Relaxed structures from a DFT study of interstitial O near the interface of amorphous SiO2 on amorphous InGaZnO4

They can include metastable forms and reference structures, such as a clean host or a free molecule. Learned potentials proposed many of the starting structures, and made any amorphous part.

A periodic cell (Ga20In20O151Si35Zn20, charge +2), relaxed in r2SCAN:
246
Lattice="11 0 0 0 11 0 0 0 26.3236" pbc="T T T"
Si 9.268 10.146 0.106
O 4.651 10.311 0.086
O 7.573 10.025 0.172
O 6.678 1.942 0.409
Zn 0.437 5.798 0.516
O 1.512 7.496 0.502
O 9.706 0.594 0.561
Zn 8.8 2.213 0.612
O 4.606 3.797 0.562
Ga 6.199 0.206 0.654
O 2.115 2.551 0.711
O 1.975 10.434 0.803
In 5.372 5.843 0.882
O 9.537 6.031 0.974
O 6.628 7.5 1.128
O 9.955 9.062 1.138
Ga 0.841 8.776 1.829
Zn 2.979 3.921 1.945
In 8.619 7.567 1.887
In 1.782 1.058 2.145
O 9.027 3.325 2.188
O 1.061 4.81 2.181
O 5.924 10.885 2.431
Zn 4.515 9.444 2.622
O 4.282 5.467 2.658
O 2.618 8.504 2.81
Ga 10.666 3.734 2.864
O 10.878 7.58 3.087
O 5.957 2.925 3.192
O 0.609 10.281 3.19
O 0.388 2.1 3.318
O 3.374 10.986 3.285
O 3.071 2.582 3.436
Zn 7.815 2.608 3.44
O 8.104 8.607 3.628
Zn 7.322 10.327 3.648
Zn 3.628 7.043 3.683
Ga 5.551 4.617 3.766
Zn 0.803 6.044 3.828
In 4.877 1.302 3.906
O 7.023 5.722 3.904
Ga 2.169 9.864 4.114
O 8.426 0.898 4.174
O 5.07 8.287 4.204
O 10.369 4.698 4.482
In 10.531 0.672 4.555
Zn 6.801 7.509 4.842
In 9.902 8.359 4.777
O 2.377 6.275 4.946
O 6.023 10.864 5.136
Ga 2.442 2.254 5.166
In 8.414 5.024 5.344
O 4.796 4.681 5.435
O 1.553 0.646 5.477
O 7.298 3.221 5.623
O 2.606 9.158 5.713
O 9.967 10.128 5.827
O 4.136 1.838 5.9
O 8.593 7.059 5.86
Zn 4.876 9.334 5.928
In 7.444 1.052 6.103
O 10.153 2.334 6.064
O 1.843 3.713 6.135
O 0.18 7.296 6.113
Ga 3.158 5.052 6.235
Zn 0.003 4.078 6.409
Ga 1.929 7.633 6.502
Ga 5.659 3.628 6.754
O 6.172 8.049 6.894
O 9.374 1.655 7.065
O 9.474 4.963 7.287
In 1.98 10.64 7.33
O 3.127 6.522 7.396
Ga 9.938 6.878 7.45
O 6.117 1.916 7.577
O 4.204 10.197 7.572
Ga 4.491 1.012 7.661
O 6.619 4.997 7.679
O 4.006 4.048 7.772
Zn 9.837 10.221 7.769
O 7.727 10.786 7.865
Zn 5.361 6.552 8.04
Ga 7.388 8.88 8.002
O 9.168 8.391 8.249
O 1.637 8.744 8.212
O 9.142 2.403 8.265
O 2.798 1.385 8.402
Ga 8.039 4.127 8.526
O 0.303 0.151 8.585
Ga 2.655 3.216 8.662
O 0.343 6.372 8.704
O 0.82 3.465 8.901
Ga 6.933 1.052 9.265
Zn 10.779 1.825 9.399
In 2.311 7.065 9.4
O 4.472 7.511 9.477
Ga 10.846 4.907 9.62
O 5.126 0.613 9.653
O 7.068 2.958 9.757
O 6.84 8.904 9.755
In 4.791 9.511 9.799
O 9 4.918 9.901
Zn 0.944 9.609 9.998
O 3.481 3.106 10.395
Zn 5.375 3.719 10.523
O 6.17 5.574 10.708
O 3.205 5.74 10.715
O 2.919 10.064 10.737
O 7.812 0.47 10.769
In 3.215 1.087 10.883
O 10.366 10.194 10.936
In 8.431 9.403 11.034
O 1.393 8.017 11.147
O 9.941 2.276 11.208
O 0.5 4.964 11.336
Ga 7.944 5.692 11.28
Ga 4.738 6.598 11.316
Zn 2.363 4.268 11.553
O 8.863 7.221 11.694
In 7.891 2.338 11.755
O 1.353 1.521 11.857
Ga 10.708 0.694 11.982
O 4.81 8.384 12.021
O 5.785 2.46 12.145
Zn 10.456 3.81 12.508
In 0.301 6.839 12.463
O 7.878 4.35 12.559
In 2.757 8.889 12.733
O 3.648 1.139 12.97
O 7.649 9.383 12.985
O 4.627 5.559 13.088
Si 5.174 1.502 13.392
O 2.286 6.82 13.437
O 5.956 0.086 13.486
O 2.441 4.13 13.481
Ga 5.803 9.083 13.511
O 9.943 10.944 13.5
O 10.264 5.45 13.638
Zn 8.557 7.758 13.634
O 10.453 8.292 13.734
O 1.388 10.109 13.737
In 1.963 2.036 13.937
O 8.262 1.972 13.947
O 10.855 2.575 13.944
In 6.163 4.175 13.884
Si 3.187 5.543 13.929
Zn 7.889 0.057 14.004
Si 10.883 9.78 14.205
O 6.619 7.592 14.402
O 4.13 9.175 14.472
O 5.257 2.493 14.633
Si 9.525 2.452 14.888
Si 9.806 5.375 15.188
O 8.685 6.561 15.414
O 9.155 3.923 15.464
O 3.477 5.601 15.508
O 6.443 5.17 15.586
Si 7.027 6.631 15.657
O 10.42 9.908 15.767
O 2.128 1.963 15.912
Si 4.104 9.652 16.048
O 9.837 1.467 16.121
O 0.085 5.617 16.113
O 5.433 10.569 16.188
O 7.93 10.783 16.352
O 2.784 10.469 16.456
Si 9.553 10.959 16.638
O 4.407 3.68 17.038
Si 3.617 5.068 17.036
Si 2.478 0.95 17.095
O 6.696 7.325 17.067
O 4.295 8.425 17.066
Si 6.535 0.157 17.196
O 6.318 1.746 17.384
O 2.115 4.916 17.641
Si 0.605 5.494 17.632
Si 4.962 2.479 17.94
Si 5.295 7.453 17.885
O 3.788 1.364 17.977
O 4.483 6.067 17.979
O 1.244 0.869 18.136
O 0.583 7 18.234
O 9.875 10.768 18.19
O 10.589 4.559 18.48
O 6.509 10.458 18.652
Si 10.917 0.712 19.023
O 10.091 2.084 19.238
O 5.759 8.042 19.327
O 5.333 3.057 19.413
O 2.604 8.103 19.563
Si 10.335 3.586 19.748
Si 1.148 7.398 19.684
Si 5.882 9.583 19.864
O 4.35 9.956 20.259
O 0.287 0.061 20.441
O 3.108 4.044 20.386
O 0.164 8.428 20.45
O 1.311 6.046 20.545
Si 4.681 3.851 20.648
O 0.642 3.526 20.684
O 9.091 4.113 20.671
Si 3.335 8.83 20.82
O 5.274 5.35 20.861
Si 1.763 4.596 21.065
O 6.717 9.79 21.223
Si 0.615 9.742 21.302
O 4.048 7.665 21.714
O 2.189 9.594 21.669
O 4.897 3.017 22.017
Si 5.014 6.414 22.052
Si 8.788 3.988 22.254
O 6.474 6.988 22.409
O 7.48 3.091 22.521
O 1.925 4.734 22.662
O 10.834 9.834 22.695
Si 6.744 10.396 22.744
O 6.053 0.855 22.839
O 8.895 8.082 22.865
Si 6.062 2.452 22.975
O 10.109 3.416 22.99
O 8.541 5.441 23.005
O 8.326 10.652 23.043
Si 7.85 6.914 23.205
O 4.372 5.587 23.329
Si 9.43 9.535 23.388
O 6.085 9.414 23.831
Si 2.918 5.069 23.871
O 5.723 2.89 24.508
Si 10.526 3.441 24.554
O 2.343 6.338 24.724
O 0.693 2.356 24.813
O 2.943 3.703 24.768
O 7.563 6.947 24.819
O 9.677 9.558 24.981
O 2.924 0.93 25.14
O 10.87 4.936 25.139
O 2.757 9.099 25.064
O 9.097 3.18 25.324
Si 2.203 2.392 25.409
In 8.679 5.286 25.6
In 6.179 8.468 25.605
Si 2.713 7.585 25.688
Si 3.059 10.479 25.892
Si 5.904 3.25 26.067
O 4.272 7.329 26.178
O 6.842 4.582 26.289

A periodic cell (Ga20In20O151Si35Zn20, charge +2), relaxed in r2SCAN:
246
Lattice="11 0 0 0 11 0 0 0 26.3236" pbc="T T T"
Si 9.258 10.129 0.116
O 7.564 10.018 0.194
O 4.63 10.311 0.15
O 6.675 1.931 0.398
O 9.715 0.584 0.515
O 4.596 3.794 0.548
Zn 0.436 5.802 0.526
O 1.506 7.498 0.502
Zn 8.795 2.193 0.576
Ga 6.197 0.202 0.683
O 2.091 2.561 0.72
O 1.953 10.447 0.818
In 5.365 5.839 0.88
O 9.54 6.035 0.997
O 6.638 7.486 1.129
O 9.947 9.067 1.168
Ga 0.834 8.783 1.833
Zn 2.979 3.924 1.947
In 8.62 7.564 1.924
O 9.029 3.298 2.15
In 1.784 1.071 2.171
O 1.048 4.806 2.19
O 5.952 10.893 2.464
Zn 4.518 9.465 2.586
O 4.278 5.471 2.652
O 2.621 8.504 2.787
Ga 10.65 3.723 2.851
O 5.939 2.93 3.13
O 10.874 7.587 3.104
O 0.617 10.29 3.199
O 3.389 10.991 3.301
O 0.393 2.114 3.378
O 3.07 2.575 3.421
Zn 7.798 2.613 3.407
Zn 3.635 7.055 3.677
O 8.107 8.616 3.66
Zn 7.341 10.351 3.713
Ga 5.556 4.611 3.751
Zn 0.785 6.037 3.832
In 4.907 1.306 3.929
O 7.013 5.739 3.903
Ga 2.183 9.845 4.094
O 8.463 0.929 4.178
O 5.069 8.322 4.183
O 10.31 4.684 4.464
In 10.543 0.652 4.594
Zn 6.79 7.517 4.833
In 9.905 8.347 4.811
O 2.379 6.266 4.922
Ga 2.424 2.248 5.143
O 6.094 10.939 5.194
O 4.782 4.666 5.412
In 8.366 5.033 5.389
O 1.54 0.653 5.503
O 7.249 3.233 5.526
O 2.597 9.144 5.694
O 4.11 1.838 5.882
O 8.596 7.048 5.89
Zn 4.928 9.382 5.894
O 9.978 10.114 5.863
O 1.821 3.701 6.121
O 0.193 7.249 6.109
In 7.593 1.156 6.154
O 10.007 2.233 6.197
Ga 3.143 5.036 6.205
Zn 10.956 4.01 6.294
Ga 1.942 7.614 6.497
Ga 5.653 3.624 6.732
O 6.173 8.053 6.858
O 9.498 4.916 7.309
In 2.002 10.59 7.311
O 3.155 6.496 7.373
Ga 9.962 6.843 7.463
O 4.207 10.195 7.541
Ga 4.488 1.015 7.621
O 6.087 1.926 7.55
O 9.89 1.926 7.605
O 6.635 5 7.634
O 4.018 4.052 7.755
Zn 9.843 10.222 7.813
O 7.782 10.772 7.824
Ga 7.423 8.864 7.948
O 8.574 2.305 8.008
Zn 5.336 6.549 7.984
O 9.185 8.362 8.246
O 1.683 8.684 8.187
O 2.799 1.388 8.391
O 0.381 0.023 8.618
Ga 2.683 3.228 8.65
Ga 8.019 4.129 8.554
O 0.344 6.357 8.731
O 0.859 3.472 8.914
Ga 6.959 1.087 9.222
In 2.316 7.044 9.391
O 4.48 7.491 9.461
O 5.137 0.608 9.612
Zn 0.246 1.723 9.573
Ga 10.837 4.876 9.615
O 6.833 8.892 9.695
In 4.803 9.502 9.717
O 6.998 2.985 9.789
O 8.993 4.902 9.929
Zn 0.927 9.589 10.017
O 3.471 3.105 10.401
Zn 5.334 3.743 10.517
O 6.162 5.572 10.706
O 3.209 5.746 10.733
O 2.992 10.006 10.742
O 7.762 0.473 10.765
In 3.244 1.046 10.802
O 10.28 10.111 10.923
In 8.355 9.386 11.029
O 1.386 8.006 11.138
O 1.219 1.315 11.266
O 9.881 2.28 11.283
O 0.509 4.942 11.333
Ga 7.924 5.67 11.307
Ga 4.748 6.612 11.294
Zn 2.366 4.269 11.549
O 8.809 7.215 11.716
In 7.838 2.343 11.756
Ga 10.628 0.634 11.94
O 4.82 8.352 12.046
O 5.721 2.478 12.18
In 0.286 6.828 12.445
Zn 10.468 3.764 12.496
O 7.814 4.342 12.595
In 2.763 8.884 12.704
O 3.474 1.238 12.949
O 7.594 9.409 13.014
O 4.614 5.576 13.104
Si 5.045 1.52 13.378
O 5.841 0.117 13.469
O 2.418 4.185 13.5
O 2.272 6.849 13.457
Ga 5.781 9.048 13.532
O 9.934 10.915 13.498
O 10.29 5.4 13.62
Zn 8.534 7.766 13.639
O 10.43 8.26 13.729
O 1.38 10.072 13.708
O 10.981 2.488 13.919
In 6.094 4.163 13.889
Si 3.188 5.595 13.947
Zn 7.82 0.085 13.988
O 8.313 1.954 13.962
In 2.103 2.227 14.219
Si 10.88 9.749 14.188
O 6.634 7.548 14.409
O 4.133 9.168 14.498
O 5.038 2.522 14.625
Si 9.622 2.389 14.868
Si 9.844 5.341 15.175
O 8.698 6.495 15.413
O 9.272 3.859 15.455
O 3.486 5.598 15.527
O 6.454 5.117 15.603
Si 7.045 6.579 15.662
O 10.431 9.857 15.759
O 9.93 1.416 16.108
O 0.119 5.627 16.1
Si 4.137 9.666 16.064
O 2.059 2.029 16.17
O 5.476 10.573 16.192
O 7.961 10.8 16.365
O 2.834 10.522 16.463
Si 9.592 10.924 16.634
O 4.4 3.676 17.079
Si 3.628 5.077 17.064
O 6.714 7.294 17.063
O 4.325 8.447 17.091
Si 6.569 0.17 17.209
Si 2.515 0.93 17.242
O 6.342 1.763 17.377
Si 0.609 5.507 17.631
O 2.124 4.941 17.661
Si 5.326 7.458 17.893
Si 5.002 2.491 17.977
O 4.5 6.079 17.993
O 3.853 1.349 18.069
O 0.57 7.008 18.242
O 9.914 10.733 18.186
O 1.331 0.736 18.316
O 10.595 4.556 18.462
O 6.533 10.479 18.668
Si 10.917 0.665 19.076
O 10.129 2.069 19.199
O 5.802 8.051 19.328
O 5.398 3.088 19.432
O 2.6 8.118 19.556
Si 10.353 3.571 19.724
Si 1.155 7.394 19.689
Si 5.901 9.592 19.872
O 4.363 9.957 20.244
O 3.131 4.018 20.386
O 0.161 0.037 20.53
O 1.347 6.032 20.526
O 0.173 8.405 20.483
O 9.105 4.08 20.646
O 0.661 3.517 20.66
Si 4.706 3.86 20.662
Si 3.333 8.848 20.811
O 5.268 5.37 20.87
Si 1.784 4.581 21.055
O 6.722 9.796 21.239
Si 0.6 9.72 21.344
O 2.192 9.63 21.649
O 4.037 7.682 21.712
O 4.921 3.02 22.025
Si 5.001 6.43 22.062
Si 8.802 3.977 22.233
O 6.455 7.005 22.427
O 7.507 3.066 22.509
O 1.93 4.727 22.652
O 10.867 9.763 22.766
Si 6.764 10.396 22.763
O 6.072 0.854 22.86
O 8.884 8.064 22.855
Si 6.085 2.452 22.982
O 10.13 3.431 22.976
O 8.53 5.433 22.955
O 8.352 10.636 23.05
Si 7.845 6.893 23.197
O 4.36 5.597 23.331
Si 9.432 9.497 23.41
Si 2.908 5.073 23.873
O 6.1 9.424 23.856
O 5.744 2.911 24.506
Si 10.525 3.448 24.546
O 2.333 6.348 24.718
O 0.688 2.36 24.812
O 2.932 3.708 24.773
O 7.568 6.915 24.812
O 9.639 9.487 25.007
O 10.863 4.939 25.147
O 2.757 9.11 25.081
O 2.926 0.937 25.162
O 9.088 3.184 25.299
Si 2.194 2.397 25.419
In 8.679 5.28 25.632
In 6.203 8.452 25.613
Si 2.711 7.589 25.69
Si 3.049 10.486 25.92
Si 5.904 3.247 26.073
O 4.273 7.327 26.172
O 6.846 4.572 26.321

A periodic cell (Ga20In20O151Si35Zn20, charge +2), relaxed in r2SCAN:
246
Lattice="11 0 0 0 11 0 0 0 26.3236" pbc="T T T"
Si 9.26 10.111 0.104
O 7.566 9.985 0.156
O 4.627 10.278 0.158
O 6.671 1.917 0.373
O 4.593 3.773 0.548
O 1.478 7.46 0.485
Ga 6.211 0.184 0.649
O 9.69 0.561 0.553
Zn 8.788 2.18 0.589
Zn 0.408 5.763 0.562
O 2.106 2.542 0.735
O 1.948 10.42 0.821
In 5.351 5.814 0.878
O 9.506 6.032 0.991
O 6.585 7.492 1.146
O 9.938 9.037 1.158
Ga 0.807 8.725 1.813
In 8.574 7.559 1.909
Zn 2.97 3.908 1.963
In 1.804 1.041 2.174
O 9.011 3.304 2.151
O 1.023 4.778 2.23
O 5.979 10.895 2.433
Zn 4.574 9.451 2.548
O 4.271 5.441 2.656
O 2.657 8.438 2.721
Ga 10.634 3.678 2.876
O 5.935 2.926 3.121
O 10.871 7.543 3.114
O 0.648 10.225 3.211
O 0.363 2.046 3.321
O 3.393 10.96 3.303
Zn 7.793 2.623 3.418
O 3.065 2.559 3.452
O 8.097 8.633 3.645
Zn 3.653 7.021 3.676
Zn 7.358 10.384 3.709
Ga 5.547 4.594 3.773
In 4.898 1.306 3.915
O 7.002 5.733 3.893
Zn 0.747 5.983 3.904
Ga 2.239 9.719 4.02
O 8.539 0.953 4.206
O 5.052 8.34 4.185
O 10.297 4.56 4.537
In 10.598 0.575 4.562
Zn 6.759 7.499 4.816
In 9.886 8.339 4.8
O 2.374 6.289 4.928
O 6.087 10.996 5.127
Ga 2.466 2.289 5.199
O 4.742 4.673 5.422
In 8.355 5.049 5.394
O 7.217 3.253 5.508
O 1.462 0.804 5.605
O 2.539 9.195 5.7
O 4.172 1.893 5.932
O 8.556 7.084 5.889
Zn 4.989 9.393 5.91
O 10.045 10.087 5.88
In 7.643 1.196 6.144
O 1.755 3.724 6.121
O 0.188 7.242 6.09
Ga 3.09 5.049 6.222
Zn 10.854 3.787 6.424
Ga 1.924 7.653 6.5
Ga 5.606 3.579 6.725
O 9.569 2.217 6.796
O 6.072 7.853 6.836
O 9.473 4.963 7.283
O 7.352 10.313 7.278
In 2.01 10.657 7.321
O 3.104 6.516 7.39
Ga 10.018 6.8 7.467
O 4.217 10.186 7.526
O 6.197 1.905 7.59
Ga 4.576 0.986 7.668
O 6.61 4.926 7.657
O 3.971 4.068 7.764
Zn 9.972 10.071 7.832
Ga 7.403 8.517 7.922
Zn 5.212 6.425 7.992
O 9.125 2.492 8.19
O 1.62 8.739 8.189
O 8.184 0.087 8.252
O 9.209 8.284 8.271
O 2.872 1.372 8.411
Ga 8.049 4.114 8.54
O 0.36 0.15 8.598
Ga 2.654 3.193 8.671
O 0.385 6.322 8.726
O 0.81 3.42 8.878
Zn 10.678 1.81 9.301
Ga 6.955 1.13 9.413
In 2.304 7.068 9.408
O 4.468 7.495 9.464
O 5.171 0.585 9.636
Ga 10.848 4.856 9.624
O 6.885 8.883 9.663
In 4.832 9.488 9.742
O 7.088 2.988 9.828
O 9.002 4.943 9.909
Zn 0.985 9.636 10.015
O 3.494 3.095 10.401
Zn 5.377 3.738 10.578
O 6.174 5.586 10.712
O 3.216 5.734 10.708
O 2.95 10.049 10.7
In 3.212 1.071 10.871
O 10.348 10.198 10.882
O 7.766 0.495 10.95
In 8.413 9.412 10.999
O 1.395 8.027 11.149
O 9.946 2.291 11.184
O 0.527 4.954 11.328
Ga 7.949 5.7 11.296
Ga 4.739 6.604 11.311
Zn 2.393 4.265 11.56
O 8.888 7.222 11.694
In 7.922 2.406 11.84
Ga 10.693 0.694 11.932
O 1.354 1.495 11.866
O 4.815 8.381 12.018
O 5.786 2.464 12.168
In 0.272 6.84 12.438
Zn 10.572 3.777 12.525
O 7.83 4.4 12.611
In 2.762 8.873 12.737
O 3.657 1.112 12.956
O 7.636 9.358 12.955
O 4.602 5.553 13.09
Si 5.174 1.492 13.4
O 2.263 6.808 13.431
O 5.958 0.078 13.517
O 2.425 4.112 13.487
Ga 5.801 9.079 13.519
O 9.949 10.938 13.462
O 10.28 5.427 13.631
Zn 8.556 7.76 13.63
O 10.454 8.291 13.727
O 1.396 10.106 13.734
Zn 7.908 0.054 13.914
In 1.971 1.985 13.938
In 6.113 4.187 13.919
Si 3.161 5.534 13.932
O 8.268 1.971 13.982
O 10.865 2.55 13.967
Si 10.884 9.781 14.19
O 6.619 7.591 14.412
O 4.128 9.164 14.478
O 5.227 2.484 14.644
Si 9.535 2.448 14.917
Si 9.816 5.372 15.181
O 8.69 6.555 15.401
O 9.172 3.922 15.482
O 3.466 5.594 15.508
O 6.441 5.174 15.615
Si 7.034 6.633 15.667
O 10.413 9.913 15.747
O 2.132 1.944 15.913
O 9.837 1.459 16.145
O 0.091 5.623 16.111
Si 4.104 9.636 16.056
O 5.432 10.55 16.206
O 7.931 10.763 16.385
O 2.783 10.453 16.466
Si 9.549 10.945 16.645
O 4.4 3.67 17.031
Si 3.616 5.062 17.037
Si 2.483 0.937 17.101
O 6.707 7.331 17.077
O 4.29 8.405 17.068
Si 6.536 0.144 17.209
O 6.319 1.737 17.379
O 2.115 4.915 17.647
Si 0.602 5.486 17.632
Si 4.965 2.473 17.933
Si 5.3 7.444 17.889
O 3.793 1.355 17.979
O 4.494 6.053 17.979
O 1.254 0.867 18.147
O 0.569 6.985 18.247
O 9.898 10.738 18.19
O 10.59 4.537 18.471
O 6.493 10.463 18.675
Si 10.924 0.695 19.026
O 10.086 2.061 19.239
O 5.753 8.035 19.334
O 5.34 3.06 19.401
O 2.591 8.085 19.576
Si 10.338 3.566 19.741
Si 1.135 7.38 19.697
Si 5.87 9.575 19.878
O 4.336 9.939 20.276
O 0.295 0.046 20.445
O 3.116 4.048 20.383
O 0.151 8.412 20.462
Si 4.689 3.847 20.64
O 1.295 6.028 20.559
O 0.653 3.499 20.667
O 9.104 4.098 20.673
Si 3.323 8.811 20.834
O 5.286 5.343 20.865
Si 1.762 4.576 21.062
O 6.703 9.772 21.243
Si 0.605 9.727 21.309
O 4.039 7.645 21.724
O 2.176 9.568 21.688
O 4.908 3.001 22
Si 5.009 6.396 22.06
Si 8.797 3.967 22.254
O 6.462 6.977 22.434
O 7.495 3.059 22.514
O 1.919 4.695 22.661
O 10.813 9.829 22.696
Si 6.721 10.376 22.764
O 6.045 0.842 22.852
O 8.89 8.054 22.871
Si 6.067 2.441 22.966
O 10.124 3.41 22.993
O 8.532 5.415 23.01
O 8.301 10.616 23.086
Si 7.846 6.887 23.215
O 4.363 5.559 23.327
Si 9.421 9.505 23.399
O 6.034 9.409 23.85
Si 2.906 5.047 23.869
O 5.72 2.901 24.49
Si 10.524 3.422 24.563
O 2.325 6.328 24.699
O 0.687 2.334 24.835
O 2.927 3.689 24.78
O 7.561 6.925 24.83
O 9.689 9.509 24.991
O 2.744 9.085 25.085
O 2.929 0.916 25.175
O 10.862 4.91 25.172
O 9.083 3.159 25.309
Si 2.197 2.378 25.431
In 8.672 5.261 25.617
In 6.162 8.433 25.603
Si 2.691 7.559 25.681
Si 3.043 10.46 25.923
Si 5.895 3.234 26.056
O 4.251 7.295 26.168
O 6.833 4.564 26.297

A periodic cell (Ga20In20O151Si35Zn20), relaxed in r2SCAN:
246
Lattice="11 0 0 0 11 0 0 0 26.3236" pbc="T T T"
O 4.786 10.346 0.027
Si 9.343 10.113 0.072
O 7.651 10.02 0.158
O 9.811 0.59 0.349
O 6.749 1.938 0.405
Zn 8.879 2.172 0.542
O 1.585 7.529 0.507
O 4.664 3.804 0.565
Zn 0.485 5.84 0.551
Ga 6.303 0.198 0.724
O 2.188 2.546 0.707
O 2.14 10.468 0.799
In 5.442 5.85 0.943
O 9.584 6.092 0.97
O 6.688 7.519 1.14
O 10.032 9.1 1.162
In 8.675 7.63 1.902
Ga 0.962 8.784 1.887
Zn 3.042 3.923 1.957
O 9.088 3.295 2.089
In 1.941 1.054 2.182
O 1.105 4.787 2.157
O 6.084 10.83 2.487
O 4.329 5.463 2.68
Zn 4.654 9.435 2.731
Ga 10.718 3.669 2.81
O 2.744 8.513 2.834
O 6.008 2.902 3.128
O 10.98 7.547 3.068
O 0.771 10.313 3.118
O 0.475 2.075 3.286
Zn 7.868 2.546 3.331
O 3.541 10.98 3.334
O 3.18 2.571 3.413
Zn 3.703 7.05 3.75
O 8.19 8.613 3.673
Ga 5.588 4.565 3.796
Zn 0.839 5.968 3.839
O 7.035 5.713 3.863
Zn 7.445 10.363 3.872
In 5.052 1.273 4.02
O 8.587 0.93 4.158
Ga 2.268 9.903 4.158
O 5.166 8.282 4.288
O 10.344 4.635 4.405
In 10.673 0.659 4.619
In 9.981 8.219 4.789
O 2.413 6.239 4.927
Zn 6.861 7.471 4.864
Ga 2.569 2.265 5.144
In 8.408 5.009 5.333
O 6.196 10.965 5.268
O 1.774 0.614 5.403
O 4.774 4.667 5.438
O 7.248 3.279 5.508
O 2.66 9.076 5.711
O 10.611 9.889 5.734
O 4.252 1.935 5.94
O 8.6 7.011 5.861
Zn 5.125 9.393 5.998
O 1.811 3.666 6.066
O 0.205 7.058 6.124
O 10.17 1.972 6.217
Zn 10.886 3.77 6.207
Ga 3.117 5.01 6.244
In 7.979 1.467 6.255
Ga 1.927 7.58 6.483
Ga 5.561 3.545 6.76
O 6.184 7.922 6.984
O 8.423 10.606 7.101
O 9.462 4.79 7.245
In 2.08 10.553 7.267
O 3.129 6.481 7.404
Ga 9.998 6.629 7.491
O 6.17 1.907 7.592
Zn 10.172 9.751 7.639
O 4.252 10.166 7.577
Ga 4.594 0.971 7.734
O 6.54 4.9 7.707
O 3.901 4.011 7.788
Zn 5.24 6.463 8.066
Zn 10.488 1.733 8.219
Ga 7.417 8.566 8.169
O 1.56 8.653 8.168
O 7.442 10.5 8.202
O 9.216 8.152 8.291
O 0.372 0.038 8.425
O 2.842 1.322 8.363
O 8.585 2.202 8.354
Ga 2.53 3.122 8.617
Ga 7.928 3.985 8.606
O 0.678 3.284 8.809
O 0.348 6.17 8.765
Ga 7.032 1.246 9.317
In 2.235 7.015 9.406
O 4.38 7.551 9.496
Ga 10.754 4.685 9.646
O 5.165 0.615 9.685
In 4.82 9.531 9.815
O 6.827 3.085 9.943
O 8.907 4.948 9.876
O 6.832 8.682 9.922
Zn 0.955 9.676 9.98
O 3.337 3.106 10.379
Zn 5.169 3.847 10.553
O 3.186 5.73 10.744
O 6.096 5.671 10.722
O 2.881 10.085 10.717
O 10.31 10.291 10.795
O 7.742 0.566 10.911
In 3.148 1.099 10.895
In 8.398 9.508 11.027
O 1.33 8.052 11.122
O 0.44 4.957 11.339
Ga 7.877 5.738 11.275
Ga 4.676 6.679 11.328
O 9.77 2.5 11.372
Zn 2.276 4.27 11.568
Ga 10.562 0.871 11.744
O 8.884 7.222 11.718
In 7.759 2.503 11.843
O 1.271 1.572 11.867
O 4.733 8.452 12.054
O 5.652 2.564 12.262
In 0.149 6.882 12.368
Zn 10.436 3.849 12.611
O 7.725 4.502 12.656
In 2.672 8.907 12.733
O 3.572 1.138 13
O 7.588 9.42 12.966
O 4.531 5.637 13.125
O 9.915 0.048 13.345
O 2.164 6.853 13.435
O 5.899 0.143 13.526
Si 5.076 1.546 13.463
O 2.375 4.148 13.501
Ga 5.742 9.156 13.529
Zn 8.505 7.808 13.623
O 10.227 5.507 13.676
O 10.396 8.393 13.666
O 1.361 10.181 13.743
Zn 7.886 0.156 13.799
In 1.846 1.999 13.928
In 6.005 4.231 13.931
Si 3.075 5.586 13.929
O 8.184 2.046 14.051
O 10.814 2.665 14.106
Si 10.818 9.894 14.101
O 6.569 7.672 14.426
O 4.069 9.214 14.5
O 5.144 2.516 14.726
Si 9.449 2.529 14.978
Si 9.75 5.439 15.213
O 8.636 6.635 15.431
O 9.077 4.009 15.54
O 3.383 5.644 15.518
O 6.368 5.248 15.615
Si 6.976 6.699 15.665
O 10.341 10.033 15.665
O 2.118 1.992 15.907
O 0.03 5.675 16.149
Si 4.054 9.688 16.067
O 9.733 1.548 16.225
O 5.381 10.603 16.226
O 7.889 10.774 16.44
O 2.736 10.5 16.499
Si 9.499 0.003 16.638
Si 3.574 5.111 17.035
Si 2.461 1 17.098
O 4.385 3.736 17.06
O 6.654 7.387 17.086
O 4.239 8.466 17.094
Si 6.498 0.188 17.216
O 6.303 1.785 17.381
Si 0.571 5.506 17.648
O 2.081 4.931 17.666
Si 4.95 2.52 17.93
Si 5.251 7.497 17.895
O 3.775 1.409 17.979
O 4.434 6.113 17.986
O 1.247 0.951 18.167
O 9.919 10.749 18.168
O 0.557 7.001 18.281
O 10.571 4.548 18.492
O 6.445 10.523 18.692
Si 10.918 0.711 19.021
O 10.07 2.065 19.283
O 5.717 8.081 19.343
O 5.342 3.075 19.41
O 2.593 8.122 19.591
Si 1.15 7.391 19.717
Si 10.336 3.575 19.759
Si 5.855 9.619 19.89
O 4.33 9.984 20.319
O 0.301 0.037 20.429
O 3.123 4.01 20.437
O 0.16 8.404 20.497
O 1.346 6.037 20.566
O 0.656 3.523 20.68
Si 4.707 3.851 20.66
O 9.105 4.116 20.686
O 5.271 5.365 20.842
Si 3.328 8.838 20.854
Si 1.777 4.583 21.092
O 6.721 9.811 21.233
Si 0.611 9.736 21.318
O 4.052 7.668 21.729
O 2.178 9.585 21.709
O 4.975 3.024 22.022
Si 5.026 6.417 22.047
Si 8.829 3.979 22.274
O 6.49 6.975 22.391
O 7.555 3.035 22.539
O 1.93 4.736 22.688
O 10.822 9.849 22.701
O 8.904 8.053 22.817
Si 6.75 10.381 22.769
O 6.071 0.846 22.884
Si 6.117 2.446 23.002
O 10.181 3.454 22.983
O 8.542 5.424 23.01
O 8.331 10.619 23.09
Si 7.857 6.899 23.205
O 4.392 5.579 23.31
Si 9.433 9.487 23.393
O 6.09 9.365 23.815
Si 2.943 5.084 23.884
O 5.79 2.917 24.521
Si 10.592 3.479 24.554
O 2.395 6.374 24.718
O 0.758 2.391 24.804
O 2.999 3.722 24.774
O 7.583 6.947 24.814
O 9.699 9.411 24.976
O 3.007 0.952 25.105
O 2.867 9.116 25.06
O 10.927 4.969 25.151
O 9.149 3.216 25.29
Si 2.268 2.4 25.414
In 8.726 5.306 25.631
In 6.21 8.492 25.633
Si 2.788 7.608 25.699
Si 3.183 10.508 25.878
Si 5.967 3.255 26.093
O 4.339 7.315 26.183
O 6.902 4.59 26.319
